Relaxed crystal structures

V2WI12 (P-31m), relaxed in r2SCAN+rVV10:
{"group": "P-31m", "cell": {"a": 6.925, "c": 12.878}, "sites": [["V", "2c", "1/3", "2/3", 0], ["W", "1b", 0, 0, 0.5], ["I", "6k", 0.3189, 0, 0.38], ["I", "6k", 0.3503, 0, 0.8767]]}

VWO4 (C2/m), relaxed in r2SCAN+rVV10:
{"group": "C2/m", "cell": {"a": 9.368, "b": 5.733, "c": 4.696, "beta": 91.57}, "sites": [["W", "4g", 0, 0.7268, 0], ["V", "4i", 0.2396, 0, 0.509], ["O", "8j", 0.1457, 0.2565, 0.2937], ["O", "4i", 0.3861, 0, 0.2185], ["O", "4i", 0.0952, 0, 0.8057]]}

VWSe2Cl2 (P3m1), relaxed in r2SCAN+rVV10:
{"group": "P3m1", "cell": {"a": 3.364, "c": 12.686}, "sites": [["V", "1a", 0, 0, 0], ["Cl", "1b", "1/3", "2/3", 0.1163], ["Cl", "1c", "2/3", "1/3", 0.8837], ["W", "1b", "1/3", "2/3", 0.4995], ["Se", "1a", 0, 0, 0.37], ["Se", "1a", 0, 0, 0.6289]]}

VW3S6Cl2 (P3m1), relaxed in r2SCAN+rVV10:
{"group": "P3m1", "cell": {"a": 3.21, "c": 24.939}, "sites": [["V", "1a", 0, 0, 0], ["Cl", "1b", "1/3", "2/3", 0.0621], ["Cl", "1c", "2/3", "1/3", 0.9379], ["W", "1b", "1/3", "2/3", 0.2506], ["S", "1a", 0, 0, 0.1885], ["S", "1a", 0, 0, 0.3128], ["W", "1a", 0, 0, 0.4999], ["S", "1b", "1/3", "2/3", 0.4377], ["S", "1b", "1/3", "2/3", 0.562], ["W", "1b", "1/3", "2/3", 0.7491], ["S", "1a", 0, 0, 0.6869], ["S", "1a", 0, 0, 0.8112]]}

VW2S4Cl2 (P-3m1), relaxed in r2SCAN+rVV10:
{"group": "P-3m1", "cell": {"a": 3.224, "c": 18.666}, "sites": [["V", "1a", 0, 0, 0], ["Cl", "2d", "1/3", "2/3", 0.0823], ["W", "2d", "1/3", "2/3", 0.3338], ["S", "2d", "2/3", "1/3", 0.2511], ["S", "2d", "2/3", "1/3", 0.4165]]}

CrVWO6 (P42nm), relaxed in r2SCAN+rVV10:
{"group": "P4_2nm", "cell": {"a": 4.594, "c": 8.826}, "sites": [["W", "2a", 0, 0, 0], ["V", "2a", 0, 0, 0.33], ["Cr", "2a", 0, 0, 0.6617], ["O", "4c", 0.2958, 0.2958, -0.0041], ["O", "4c", 0.3032, 0.3032, 0.3339], ["O", "4c", 0.2995, 0.2995, 0.6558]]}

VW4S8Cl2 (P-3m1), relaxed in r2SCAN+rVV10:
{"group": "P-3m1", "cell": {"a": 3.201, "c": 31.184}, "sites": [["V", "1a", 0, 0, 0], ["Cl", "2d", "1/3", "2/3", 0.0498], ["W", "2d", "1/3", "2/3", 0.2007], ["S", "2d", "2/3", "1/3", 0.1509], ["S", "2d", "2/3", "1/3", 0.2505], ["W", "2d", "2/3", "1/3", 0.4003], ["S", "2d", "1/3", "2/3", 0.3505], ["S", "2d", "1/3", "2/3", 0.45]]}

VW4S8Cl2 (P3m1), relaxed in r2SCAN+rVV10:
{"group": "P3m1", "cell": {"a": 3.202, "c": 31.147}, "sites": [["V", "1a", 0, 0, 0], ["Cl", "1b", "1/3", "2/3", 0.0498], ["Cl", "1c", "2/3", "1/3", 0.9502], ["W", "1b", "1/3", "2/3", 0.2009], ["S", "1a", 0, 0, 0.1511], ["S", "1a", 0, 0, 0.2508], ["W", "1c", "2/3", "1/3", 0.4002], ["S", "1b", "1/3", "2/3", 0.3504], ["S", "1b", "1/3", "2/3", 0.45], ["W", "1a", 0, 0, 0.5995], ["S", "1c", "2/3", "1/3", 0.5497], ["S", "1c", "2/3", "1/3", 0.6493], ["W", "1b", "1/3", "2/3", 0.7988], ["S", "1a", 0, 0, 0.749], ["S", "1a", 0, 0, 0.8486]]}
